Relaxed structures from a DFT study of a vacancy of O at the 180° domain wall on (10-10) in wurtzite ZnO

They can include metastable forms and reference structures, such as a clean host or a free molecule. Learned potentials proposed many of the starting structures, and made any amorphous part.

The defect with the wall at one place (O107Zn108), relaxed in r2SCAN+rVV10:
215
Lattice="10.3901 0 0 0 9.6779 0 0.0026 1.6118 25.273" pbc="T T T"
O 2.938 2.331 0.969
Zn 4.966 2.331 0.985
O 8.136 2.331 0.965
Zn 10.164 2.331 0.979
O 2.938 5.557 0.962
Zn 4.965 5.557 0.979
O 8.137 5.557 0.957
Zn 10.166 5.557 0.966
O 2.938 8.783 0.967
Zn 4.966 8.782 0.984
O 8.136 8.783 0.964
Zn 10.164 8.783 0.977
O 0.363 0.717 1.899
Zn 2.34 0.717 1.881
O 5.56 0.718 1.9
Zn 7.537 0.717 1.879
O 0.362 3.947 1.895
Zn 2.34 3.945 1.879
O 5.56 3.946 1.898
Zn 7.538 3.946 1.876
O 0.362 7.167 1.895
Zn 2.34 7.168 1.879
O 5.56 7.168 1.898
Zn 7.538 7.168 1.875
O 2.955 0.715 3.757
Zn 4.927 0.716 3.769
O 8.151 0.716 3.755
Zn 10.122 0.715 3.769
O 2.955 3.944 3.755
Zn 4.927 3.944 3.767
O 8.151 3.944 3.752
Zn 10.122 3.945 3.766
O 2.955 7.168 3.754
Zn 4.927 7.168 3.766
O 8.15 7.168 3.752
Zn 10.122 7.168 3.765
O 0.357 2.331 4.694
Zn 2.328 2.33 4.68
O 5.553 2.33 4.692
Zn 7.525 2.33 4.678
O 0.357 5.557 4.699
Zn 2.329 5.557 4.684
O 5.552 5.556 4.695
Zn 7.524 5.557 4.681
O 0.357 8.779 4.698
Zn 2.329 8.78 4.684
O 5.552 8.78 4.695
Zn 7.524 8.78 4.681
O 2.96 2.329 6.55
O 8.157 2.329 6.547
O 8.158 5.557 6.549
O 8.158 8.778 6.549
Zn 4.937 2.329 6.568
Zn 10.134 2.329 6.572
O 2.959 5.558 6.554
Zn 4.936 5.557 6.571
Zn 10.135 5.559 6.577
O 2.958 8.777 6.554
Zn 4.936 8.778 6.571
Zn 10.135 8.777 6.577
O 0.339 0.716 7.489
Zn 2.367 0.716 7.466
O 5.538 0.716 7.479
Zn 7.565 0.715 7.461
O 0.339 3.942 7.49
Zn 2.367 3.942 7.466
O 5.538 3.942 7.48
Zn 7.565 3.943 7.461
O 0.334 7.168 7.508
Zn 2.362 7.168 7.477
O 5.539 7.168 7.487
Zn 7.566 7.168 7.471
O 2.411 0.716 9.429
Zn 5.581 0.715 9.443
O 7.61 0.714 9.426
O 2.412 3.942 9.43
Zn 5.581 3.943 9.443
O 7.61 3.944 9.426
O 2.41 7.168 9.441
O 7.61 7.168 9.437
Zn 0.386 0.714 9.455
Zn 0.386 3.944 9.456
Zn 0.384 7.168 9.479
Zn 5.58 7.168 9.451
Zn 3.013 2.329 10.342
Zn 8.205 2.329 10.337
Zn 8.21 5.553 10.348
Zn 8.21 8.784 10.347
O 4.99 2.329 10.358
O 10.183 2.329 10.375
O 10.186 5.547 10.394
Zn 3.007 5.551 10.35
O 4.986 5.553 10.361
Zn 3.007 8.784 10.35
O 4.986 8.784 10.361
O 10.187 8.789 10.393
Zn 0.435 2.329 12.236
O 2.403 2.329 12.215
Zn 5.612 2.33 12.226
O 7.585 2.33 12.21
O 2.395 5.548 12.225
Zn 5.617 5.548 12.228
O 7.591 5.546 12.224
O 2.395 8.789 12.224
Zn 5.617 8.79 12.228
O 7.591 8.791 12.224
Zn 0.425 5.534 12.272
Zn 0.425 8.803 12.272
Zn 8.224 3.934 13.144
Zn 3.02 7.169 13.14
O 4.994 7.169 13.141
Zn 8.212 7.169 13.14
Zn 8.224 10.404 13.144
Zn 3.008 3.938 13.168
O 4.989 3.94 13.164
O 10.198 3.917 13.214
O 10.183 7.168 13.155
Zn 3.008 10.398 13.168
O 4.989 10.398 13.164
O 10.198 10.42 13.215
O 2.33 3.921 15.017
Zn 5.671 3.929 15.012
O 7.645 3.898 15.029
Zn 0.424 7.169 15.016
O 2.397 7.169 15.006
Zn 5.609 7.17 15.009
O 7.589 7.17 15.008
O 2.33 10.418 15.017
Zn 5.671 10.41 15.013
O 7.645 10.442 15.029
Zn 0.35 3.762 15.119
Zn 0.349 10.578 15.12
Zn 3.048 2.33 15.924
O 4.997 2.331 15.925
Zn 8.477 2.331 15.924
Zn 3.006 5.537 15.913
O 4.988 5.54 15.916
O 10.202 5.511 15.908
Zn 8.227 5.553 15.925
Zn 3.006 8.802 15.913
O 4.988 8.799 15.916
Zn 8.227 8.787 15.925
O 10.202 8.828 15.908
Zn 0.347 2.331 17.544
O 7.641 2.332 17.727
O 2.328 2.331 17.754
Zn 5.669 2.331 17.768
Zn 0.431 5.551 17.777
O 2.402 5.555 17.785
Zn 5.609 5.55 17.783
O 7.586 5.556 17.782
Zn 0.431 8.789 17.777
O 2.402 8.785 17.785
Zn 5.609 8.79 17.783
O 7.585 8.785 17.782
O 10.2 3.898 18.648
O 10.2 10.442 18.648
Zn 3.007 3.921 18.692
O 4.988 3.926 18.701
Zn 8.226 3.942 18.698
Zn 3.025 7.17 18.708
O 4.998 7.17 18.711
Zn 8.211 7.17 18.708
O 10.187 7.17 18.695
Zn 3.007 10.42 18.693
O 4.988 10.415 18.701
Zn 8.226 10.399 18.698
Zn 0.422 3.924 20.525
Zn 0.422 10.418 20.525
O 2.395 3.94 20.561
Zn 5.612 3.942 20.567
O 7.589 3.941 20.555
Zn 0.421 7.171 20.566
O 2.394 7.17 20.571
Zn 5.619 7.17 20.578
O 7.593 7.17 20.573
O 2.395 10.402 20.561
Zn 5.612 10.4 20.567
O 7.589 10.401 20.555
Zn 3.023 2.332 21.497
O 4.994 2.332 21.506
Zn 8.217 2.332 21.492
O 10.186 2.332 21.49
O 10.193 5.54 21.474
Zn 3.02 5.552 21.489
O 4.993 5.554 21.501
Zn 8.221 5.551 21.488
Zn 3.02 8.789 21.489
O 4.993 8.787 21.5
Zn 8.221 8.79 21.488
O 10.193 8.801 21.474
Zn 0.41 2.331 23.365
O 2.388 2.331 23.361
Zn 5.607 2.331 23.381
O 7.584 2.331 23.357
Zn 0.41 5.551 23.356
O 2.387 5.555 23.356
Zn 5.607 5.555 23.376
O 7.585 5.554 23.353
Zn 0.41 8.788 23.356
O 2.387 8.785 23.356
Zn 5.607 8.784 23.375
O 7.585 8.786 23.353
Zn 2.98 3.945 24.277
O 5.008 3.945 24.294
Zn 8.178 3.944 24.274
O 10.205 3.944 24.285
Zn 2.979 7.17 24.27
O 5.008 7.17 24.288
Zn 8.177 7.17 24.266
O 10.205 7.17 24.271
Zn 2.98 10.395 24.276
O 5.008 10.395 24.293
Zn 8.178 10.396 24.273
O 10.205 10.396 24.284

The defect with the wall at one place (O107Zn108), relaxed in r2SCAN+rVV10:
215
Lattice="10.3901 0 0 0 9.6779 0 0.0026 1.6118 25.273" pbc="T T T"
O 2.941 2.33 0.998
Zn 4.971 2.33 1.014
O 8.141 2.33 1.002
Zn 10.166 2.33 1.042
O 2.942 5.554 0.987
Zn 4.97 5.555 1.005
O 8.139 5.556 0.991
Zn 10.165 5.554 1.018
O 2.942 8.784 0.988
Zn 4.97 8.782 1.006
O 8.14 8.781 0.991
Zn 10.166 8.784 1.018
Zn 2.342 0.715 1.91
O 5.566 0.714 1.923
Zn 7.544 0.713 1.912
Zn 2.342 3.945 1.909
O 5.565 3.945 1.923
Zn 7.544 3.946 1.912
O 0.369 7.168 1.937
Zn 2.347 7.169 1.899
O 5.562 7.169 1.92
Zn 7.539 7.169 1.904
O 0.365 0.709 1.955
O 0.365 3.951 1.955
O 2.962 0.708 3.785
Zn 4.936 0.709 3.791
O 8.157 0.71 3.786
Zn 10.127 0.695 3.834
O 2.962 3.953 3.785
Zn 4.935 3.951 3.79
O 8.157 3.95 3.786
Zn 10.127 3.965 3.834
O 2.967 7.169 3.771
Zn 4.94 7.169 3.789
O 8.149 7.169 3.777
Zn 10.117 7.169 3.798
O 0.37 2.33 4.716
Zn 2.341 2.33 4.702
O 5.559 2.33 4.703
Zn 7.533 2.33 4.702
Zn 2.329 5.565 4.705
O 5.564 5.559 4.726
Zn 7.545 5.56 4.73
Zn 2.329 8.773 4.705
O 5.565 8.779 4.726
Zn 7.546 8.778 4.73
O 0.355 5.582 4.776
O 0.355 8.756 4.776
O 2.965 2.33 6.57
Zn 4.944 2.33 6.571
O 8.156 2.33 6.567
Zn 10.129 2.33 6.577
O 2.909 5.602 6.59
Zn 4.883 5.57 6.575
O 8.223 5.579 6.579
O 2.909 8.736 6.59
Zn 4.883 8.768 6.574
O 8.224 8.759 6.579
Zn 10.204 5.738 6.681
Zn 10.206 8.597 6.683
O 0.352 0.672 7.469
Zn 2.326 0.714 7.486
O 5.566 0.701 7.478
Zn 7.548 0.698 7.475
Zn 2.327 3.946 7.486
O 0.352 3.988 7.47
O 5.566 3.959 7.478
Zn 7.548 3.962 7.475
Zn 2.077 7.169 7.486
O 5.557 7.169 7.487
Zn 7.506 7.169 7.486
Zn 10.207 7.169 9.107
O 2.969 0.716 9.343
Zn 4.945 0.71 9.344
O 8.153 0.715 9.346
Zn 10.123 0.711 9.338
O 2.969 3.944 9.343
Zn 4.945 3.95 9.344
O 8.153 3.945 9.346
Zn 10.123 3.949 9.338
O 2.914 7.169 9.288
Zn 4.886 7.169 9.329
O 8.226 7.169 9.316
O 0.354 5.602 10.21
O 0.354 8.736 10.21
O 0.367 2.33 10.256
Zn 2.343 2.33 10.268
O 5.556 2.33 10.272
Zn 7.529 2.33 10.269
Zn 2.329 5.559 10.258
O 5.567 5.574 10.262
Zn 7.547 5.579 10.254
Zn 2.329 8.779 10.258
O 5.567 8.764 10.262
Zn 7.547 8.758 10.254
O 2.961 2.329 12.134
Zn 4.936 2.33 12.139
O 8.16 2.33 12.132
Zn 10.133 2.33 12.127
O 2.965 5.56 12.116
Zn 4.942 5.559 12.128
O 8.159 5.561 12.123
Zn 10.132 5.577 12.086
O 2.965 8.777 12.116
Zn 4.942 8.779 12.128
O 8.159 8.777 12.123
Zn 10.132 8.761 12.086
Zn 2.333 3.949 13.048
Zn 7.534 3.948 13.049
O 0.361 3.96 13.035
O 0.361 10.377 13.036
Zn 2.333 10.388 13.048
Zn 7.534 10.389 13.05
O 5.562 3.946 13.062
O 0.368 7.169 13.052
Zn 2.337 7.169 13.052
O 5.56 7.169 13.068
Zn 7.531 7.169 13.057
O 5.561 10.391 13.062
O 2.969 3.945 14.913
Zn 4.947 3.944 14.937
O 8.167 3.944 14.917
Zn 10.144 3.948 14.917
O 2.97 7.169 14.918
Zn 4.948 7.169 14.942
O 8.167 7.169 14.923
Zn 10.144 7.169 14.927
O 2.969 10.392 14.914
Zn 4.947 10.393 14.937
O 8.167 10.393 14.918
Zn 10.145 10.389 14.918
O 0.349 2.33 15.833
Zn 2.377 2.329 15.826
O 5.546 2.33 15.849
Zn 7.575 2.329 15.83
O 0.35 5.555 15.846
Zn 2.377 5.556 15.834
Zn 7.574 5.555 15.836
O 0.35 8.782 15.847
Zn 2.377 8.781 15.835
Zn 7.574 8.782 15.837
O 5.546 5.555 15.855
O 5.546 8.782 15.856
Zn 0.391 2.329 17.801
O 2.419 2.329 17.791
Zn 5.591 2.329 17.814
O 7.618 2.329 17.796
Zn 0.392 5.555 17.812
O 2.42 5.555 17.797
Zn 5.59 5.555 17.819
O 7.617 5.555 17.801
Zn 0.392 8.782 17.814
O 2.42 8.781 17.799
Zn 5.59 8.782 17.82
O 7.617 8.781 17.802
Zn 3.018 3.94 18.709
O 4.996 3.941 18.733
Zn 8.217 3.941 18.713
O 10.194 3.94 18.73
Zn 3.019 7.168 18.712
O 4.996 7.168 18.735
Zn 8.216 7.168 18.715
O 10.194 7.168 18.733
Zn 3.018 10.397 18.709
O 4.996 10.396 18.733
Zn 8.216 10.396 18.713
O 10.194 10.397 18.73
Zn 0.435 3.941 20.6
O 2.406 3.942 20.585
Zn 5.63 3.942 20.601
O 7.602 3.942 20.588
Zn 0.435 7.166 20.604
O 2.406 7.167 20.589
Zn 5.63 7.167 20.603
O 7.602 7.167 20.591
Zn 0.434 10.397 20.601
O 2.406 10.396 20.586
Zn 5.63 10.396 20.602
O 7.602 10.396 20.59
Zn 3.033 2.33 21.515
O 5.005 2.33 21.53
Zn 8.228 2.33 21.518
O 10.2 2.331 21.534
Zn 3.033 5.553 21.515
O 5.005 5.554 21.53
Zn 8.228 5.553 21.518
O 10.2 5.553 21.534
Zn 3.032 8.782 21.512
O 5.004 8.782 21.527
Zn 8.228 8.782 21.515
O 10.2 8.782 21.529
Zn 0.422 2.333 23.413
O 2.399 2.332 23.383
Zn 5.62 2.332 23.407
O 7.598 2.333 23.388
Zn 0.422 5.551 23.412
O 2.399 5.553 23.383
Zn 5.62 5.553 23.406
O 7.598 5.551 23.388
Zn 0.422 8.781 23.407
O 2.399 8.781 23.381
Zn 5.619 8.781 23.403
O 7.596 8.781 23.384
Zn 2.99 3.942 24.305
O 5.017 3.942 24.322
Zn 8.195 3.942 24.311
O 10.223 3.942 24.343
Zn 2.991 7.167 24.295
O 5.018 7.168 24.314
Zn 8.19 7.168 24.3
O 10.218 7.168 24.324
Zn 2.991 10.395 24.296
O 5.019 10.394 24.315
Zn 8.189 10.394 24.301
O 10.217 10.394 24.325

The defect with the wall at one place (O107Zn108), relaxed in r2SCAN+rVV10:
215
Lattice="10.3901 0 0 0 9.6779 0 0.0026 1.6118 25.273" pbc="T T T"
O 2.937 2.332 0.972
Zn 4.965 2.332 0.989
O 8.135 2.332 0.971
Zn 10.163 2.333 0.988
O 2.937 5.556 0.971
Zn 4.965 5.556 0.989
O 8.134 5.556 0.97
Zn 10.162 5.556 0.987
O 2.938 8.782 0.974
Zn 4.965 8.782 0.991
O 8.134 8.782 0.973
Zn 10.162 8.781 0.991
O 0.362 0.719 1.907
Zn 2.339 0.718 1.885
O 5.558 0.718 1.904
Zn 7.536 0.718 1.884
O 0.361 3.945 1.912
Zn 2.338 3.945 1.888
O 5.559 3.944 1.907
Zn 7.536 3.945 1.886
O 0.361 7.167 1.911
Zn 2.338 7.168 1.887
O 5.558 7.168 1.907
Zn 7.536 7.168 1.886
O 2.952 0.717 3.762
Zn 4.924 0.717 3.773
O 8.149 0.717 3.76
Zn 10.12 0.718 3.778
O 2.952 3.946 3.764
Zn 4.924 3.945 3.775
O 8.149 3.945 3.763
Zn 10.12 3.947 3.783
O 2.952 7.166 3.763
Zn 4.924 7.167 3.775
O 8.149 7.166 3.762
Zn 10.12 7.165 3.783
O 0.354 2.331 4.708
Zn 2.325 2.331 4.687
O 5.551 2.33 4.698
Zn 7.522 2.331 4.685
O 0.353 5.556 4.723
Zn 2.325 5.556 4.696
O 5.55 5.556 4.706
Zn 7.523 5.556 4.694
O 0.354 8.781 4.707
Zn 2.325 8.781 4.686
O 5.551 8.782 4.698
Zn 7.523 8.781 4.685
O 2.956 2.333 6.556
Zn 4.933 2.332 6.573
O 8.155 2.329 6.553
Zn 10.132 2.331 6.585
O 2.953 5.556 6.567
Zn 4.931 5.556 6.581
O 8.157 5.556 6.563
Zn 10.135 5.556 6.608
O 2.956 8.778 6.555
Zn 4.933 8.779 6.572
O 8.155 8.782 6.553
Zn 10.132 8.781 6.585
O 0.341 0.717 7.501
Zn 2.372 0.717 7.47
O 5.529 0.717 7.485
Zn 7.556 0.717 7.464
O 0.331 3.935 7.523
Zn 2.357 3.94 7.481
O 5.536 3.941 7.488
Zn 7.563 3.94 7.472
O 0.331 7.177 7.522
Zn 2.357 7.171 7.48
O 5.536 7.17 7.488
Zn 7.563 7.171 7.472
O 2.425 0.717 9.431
Zn 5.567 0.717 9.448
O 7.599 0.717 9.427
O 2.415 3.936 9.444
O 7.606 3.933 9.439
O 2.415 7.175 9.443
O 7.606 7.178 9.439
Zn 0.401 0.717 9.462
Zn 0.393 3.92 9.498
Zn 5.574 3.934 9.451
Zn 0.393 7.191 9.498
Zn 5.574 7.177 9.451
Zn 8.218 2.321 10.339
Zn 3.014 5.556 10.341
Zn 8.206 5.556 10.335
Zn 8.218 8.79 10.339
Zn 3.001 2.325 10.369
O 4.983 2.326 10.377
O 10.195 2.304 10.426
O 4.99 5.556 10.353
O 10.179 5.556 10.365
Zn 3.001 8.786 10.369
O 4.983 8.784 10.377
O 10.195 8.807 10.426
O 2.329 2.306 12.225
Zn 5.677 2.315 12.226
O 7.647 2.283 12.234
Zn 0.427 5.556 12.227
O 2.398 5.556 12.214
Zn 5.615 5.556 12.222
O 7.591 5.556 12.213
O 2.329 8.805 12.225
Zn 5.677 8.796 12.226
O 7.647 8.828 12.234
Zn 0.351 2.144 12.335
Zn 0.351 8.967 12.334
Zn 3.006 3.923 13.118
O 4.988 3.926 13.122
Zn 8.228 3.94 13.128
O 10.203 3.897 13.114
Zn 3.006 7.188 13.118
O 4.988 7.185 13.122
Zn 8.228 7.172 13.128
O 10.203 7.215 13.114
Zn 3.048 10.395 13.13
O 4.998 10.395 13.133
Zn 8.475 10.395 13.13
Zn 0.347 10.395 14.753
O 7.641 10.395 14.934
Zn 0.432 3.937 14.984
O 2.402 3.941 14.991
Zn 5.61 3.936 14.99
O 7.586 3.941 14.987
Zn 0.432 7.175 14.984
O 2.402 7.171 14.991
Zn 5.61 7.176 14.99
O 7.586 7.17 14.988
O 2.328 10.395 14.962
Zn 5.669 10.395 14.976
Zn 3.007 2.306 15.9
O 4.988 2.312 15.907
Zn 8.225 2.328 15.906
O 10.2 2.284 15.856
Zn 3.025 5.556 15.915
O 4.998 5.556 15.917
Zn 8.21 5.556 15.914
O 10.187 5.556 15.901
Zn 3.007 8.805 15.9
O 4.988 8.8 15.907
Zn 8.225 8.784 15.906
O 10.2 8.827 15.856
Zn 0.423 2.309 17.73
Zn 0.423 8.803 17.73
O 2.396 2.325 17.768
Zn 5.613 2.327 17.772
O 7.59 2.326 17.763
Zn 0.422 5.556 17.771
O 2.395 5.556 17.778
Zn 5.62 5.556 17.783
O 7.594 5.556 17.78
O 2.396 8.787 17.769
Zn 5.613 8.785 17.772
O 7.59 8.786 17.763
Zn 3.018 3.938 18.701
O 4.993 3.94 18.708
Zn 8.219 3.937 18.702
O 10.193 3.926 18.682
Zn 3.018 7.174 18.701
O 4.993 7.172 18.708
Zn 8.219 7.175 18.701
O 10.193 7.186 18.681
Zn 3.02 10.395 18.709
O 4.995 10.395 18.714
Zn 8.214 10.395 18.705
O 10.186 10.395 18.698
Zn 0.42 3.937 20.555
O 2.395 3.941 20.567
Zn 5.617 3.942 20.575
O 7.593 3.941 20.566
Zn 0.42 7.175 20.555
O 2.395 7.171 20.567
Zn 5.617 7.17 20.574
O 7.593 7.171 20.566
Zn 0.42 10.395 20.564
O 2.395 10.395 20.572
Zn 5.616 10.395 20.579
O 7.591 10.395 20.57
Zn 3.022 2.331 21.5
O 4.994 2.331 21.511
Zn 8.22 2.33 21.499
O 10.19 2.33 21.503
Zn 3.022 5.556 21.493
O 4.994 5.556 21.505
Zn 8.22 5.556 21.492
O 10.192 5.556 21.488
Zn 3.022 8.781 21.499
O 4.994 8.781 21.51
Zn 8.22 8.783 21.498
O 10.19 8.782 21.502
Zn 0.412 2.33 23.38
O 2.389 2.33 23.366
Zn 5.608 2.33 23.386
O 7.586 2.33 23.365
Zn 0.411 5.556 23.368
O 2.389 5.556 23.36
Zn 5.608 5.556 23.38
O 7.586 5.556 23.359
Zn 0.412 8.782 23.378
O 2.389 8.782 23.365
Zn 5.608 8.782 23.385
O 7.585 8.782 23.364
Zn 2.981 3.945 24.28
O 5.01 3.945 24.298
Zn 8.179 3.945 24.279
O 10.207 3.946 24.295
Zn 2.981 7.167 24.28
O 5.01 7.168 24.297
Zn 8.179 7.168 24.279
O 10.206 7.167 24.294
Zn 2.982 10.395 24.282
O 5.01 10.395 24.299
Zn 8.179 10.395 24.282
O 10.207 10.395 24.298

The defect with the wall at one place (O107Zn108), relaxed in r2SCAN+rVV10:
215
Lattice="10.3901 0 0 0 9.6779 0 0.0026 1.6118 25.273" pbc="T T T"
O 2.938 2.332 0.975
Zn 4.966 2.332 0.991
O 8.135 2.332 0.968
Zn 10.163 2.333 0.986
O 2.938 5.556 0.975
Zn 4.966 5.556 0.991
O 8.135 5.556 0.967
Zn 10.163 5.556 0.985
O 2.938 8.781 0.976
Zn 4.966 8.782 0.992
O 8.135 8.781 0.97
Zn 10.163 8.781 0.989
O 0.362 0.719 1.906
Zn 2.339 0.718 1.888
O 5.559 0.718 1.907
Zn 7.536 0.718 1.882
O 0.362 3.945 1.911
Zn 2.34 3.944 1.892
O 5.558 3.944 1.91
Zn 7.536 3.945 1.885
O 0.362 7.167 1.91
Zn 2.34 7.168 1.892
O 5.558 7.169 1.909
Zn 7.536 7.168 1.885
O 2.95 0.717 3.765
Zn 4.922 0.717 3.773
O 8.147 0.717 3.758
Zn 10.118 0.717 3.774
O 2.95 3.945 3.769
Zn 4.922 3.945 3.776
O 8.147 3.945 3.76
Zn 10.119 3.947 3.78
O 2.95 7.167 3.769
Zn 4.922 7.167 3.776
O 8.147 7.166 3.76
Zn 10.119 7.164 3.78
O 0.352 2.33 4.707
Zn 2.326 2.329 4.699
O 5.548 2.33 4.703
Zn 7.523 2.331 4.688
O 0.351 5.556 4.723
Zn 2.326 5.556 4.707
O 5.548 5.556 4.709
Zn 7.523 5.556 4.698
O 0.352 8.782 4.706
Zn 2.326 8.783 4.698
O 5.548 8.782 4.703
Zn 7.523 8.781 4.687
O 2.946 2.329 6.567
Zn 4.92 2.33 6.569
O 8.142 2.33 6.555
Zn 10.116 2.33 6.574
O 2.944 5.556 6.578
Zn 4.921 5.556 6.577
O 8.146 5.555 6.565
Zn 10.121 5.556 6.597
O 2.946 8.782 6.567
Zn 4.92 8.781 6.569
O 8.142 8.781 6.555
Zn 10.116 8.781 6.574
O 0.356 0.717 7.506
Zn 2.329 0.716 7.504
O 5.53 0.717 7.509
Zn 7.5 0.716 7.473
O 0.346 3.933 7.527
Zn 2.317 3.937 7.501
O 5.542 3.94 7.505
Zn 7.514 3.941 7.488
O 0.346 7.178 7.527
Zn 2.317 7.174 7.501
O 5.542 7.171 7.505
Zn 7.514 7.17 7.488
O 8.149 0.716 9.327
O 2.937 0.717 9.383
Zn 4.919 0.716 9.391
Zn 10.121 0.716 9.369
O 2.945 3.922 9.373
Zn 4.925 3.928 9.382
O 8.15 3.942 9.353
Zn 10.126 3.926 9.412
O 2.945 7.189 9.373
Zn 4.925 7.183 9.381
O 8.15 7.169 9.352
Zn 10.126 7.185 9.412
Zn 2.309 2.327 10.298
O 5.553 2.326 10.292
Zn 7.577 2.32 10.26
O 0.341 5.556 10.282
Zn 2.365 5.556 10.262
O 5.521 5.555 10.274
Zn 7.546 5.556 10.252
Zn 2.309 8.784 10.298
O 5.552 8.785 10.292
Zn 7.577 8.791 10.26
O 0.286 2.304 10.357
O 0.286 8.806 10.358
O 7.67 2.28 12.229
Zn 0.388 5.556 12.246
O 2.417 5.556 12.226
Zn 5.566 5.556 12.237
O 7.601 5.556 12.219
O 7.669 8.831 12.229
Zn 0.311 2.129 12.343
O 2.333 2.305 12.26
Zn 5.644 2.316 12.254
O 2.333 8.807 12.26
Zn 5.643 8.795 12.254
Zn 0.312 8.983 12.343
Zn 2.998 3.924 13.114
O 4.982 3.926 13.13
Zn 8.223 3.938 13.108
O 10.199 3.892 13.109
Zn 2.998 7.187 13.115
O 4.982 7.185 13.13
Zn 8.223 7.174 13.108
O 10.2 7.22 13.109
Zn 3.046 10.395 13.131
O 4.996 10.395 13.141
Zn 8.496 10.395 13.097
Zn 0.357 10.395 14.772
O 7.657 10.395 14.915
Zn 0.437 3.937 14.98
O 2.405 3.942 14.996
Zn 5.618 3.937 14.997
O 7.591 3.941 14.978
Zn 0.437 7.176 14.98
O 2.405 7.171 14.996
Zn 5.618 7.174 14.997
O 7.591 7.171 14.979
O 2.333 10.395 14.97
Zn 5.687 10.395 14.982
Zn 3.013 2.308 15.9
O 4.995 2.311 15.907
Zn 8.228 2.327 15.895
O 10.203 2.288 15.856
Zn 3.026 5.556 15.916
O 5.001 5.556 15.918
Zn 8.214 5.556 15.904
O 10.191 5.556 15.895
Zn 3.013 8.804 15.9
O 4.995 8.801 15.907
Zn 8.227 8.785 15.895
O 10.203 8.825 15.856
Zn 0.429 2.311 17.731
Zn 0.429 8.802 17.731
O 2.401 2.326 17.77
Zn 5.618 2.327 17.773
O 7.595 2.326 17.756
Zn 0.426 5.556 17.766
O 2.398 5.556 17.78
Zn 5.625 5.556 17.784
O 7.599 5.556 17.773
O 2.401 8.787 17.77
Zn 5.618 8.785 17.773
O 7.595 8.787 17.756
Zn 3.022 3.939 18.703
O 4.998 3.94 18.708
Zn 8.222 3.937 18.696
O 10.197 3.928 18.68
Zn 3.022 7.174 18.702
O 4.998 7.172 18.708
Zn 8.222 7.176 18.696
O 10.197 7.185 18.679
Zn 3.025 10.395 18.709
O 4.999 10.395 18.713
Zn 8.219 10.395 18.7
O 10.191 10.395 18.696
Zn 0.424 3.938 20.553
O 2.398 3.942 20.569
Zn 5.621 3.942 20.575
O 7.597 3.941 20.561
Zn 0.424 7.175 20.553
O 2.398 7.171 20.568
Zn 5.621 7.171 20.575
O 7.597 7.172 20.561
Zn 0.424 10.396 20.563
O 2.399 10.396 20.573
Zn 5.621 10.396 20.579
O 7.595 10.396 20.565
Zn 3.026 2.331 21.501
O 4.998 2.331 21.511
Zn 8.223 2.33 21.496
O 10.194 2.331 21.501
Zn 3.025 5.556 21.494
O 4.998 5.556 21.505
Zn 8.223 5.556 21.488
O 10.195 5.557 21.487
Zn 3.026 8.782 21.5
O 4.998 8.782 21.51
Zn 8.223 8.783 21.495
O 10.194 8.782 21.5
Zn 0.415 2.331 23.378
O 2.392 2.33 23.367
Zn 5.61 2.331 23.386
O 7.588 2.33 23.362
Zn 0.414 5.556 23.367
O 2.392 5.556 23.362
Zn 5.61 5.556 23.381
O 7.589 5.556 23.355
Zn 0.415 8.782 23.377
O 2.392 8.782 23.366
Zn 5.61 8.782 23.386
O 7.588 8.782 23.361
Zn 2.982 3.945 24.283
O 5.011 3.945 24.299
Zn 8.181 3.945 24.277
O 10.208 3.946 24.293
Zn 2.982 7.167 24.283
O 5.012 7.168 24.299
Zn 8.181 7.168 24.276
O 10.208 7.167 24.292
Zn 2.983 10.395 24.284
O 5.012 10.395 24.301
Zn 8.181 10.395 24.279
O 10.209 10.395 24.296
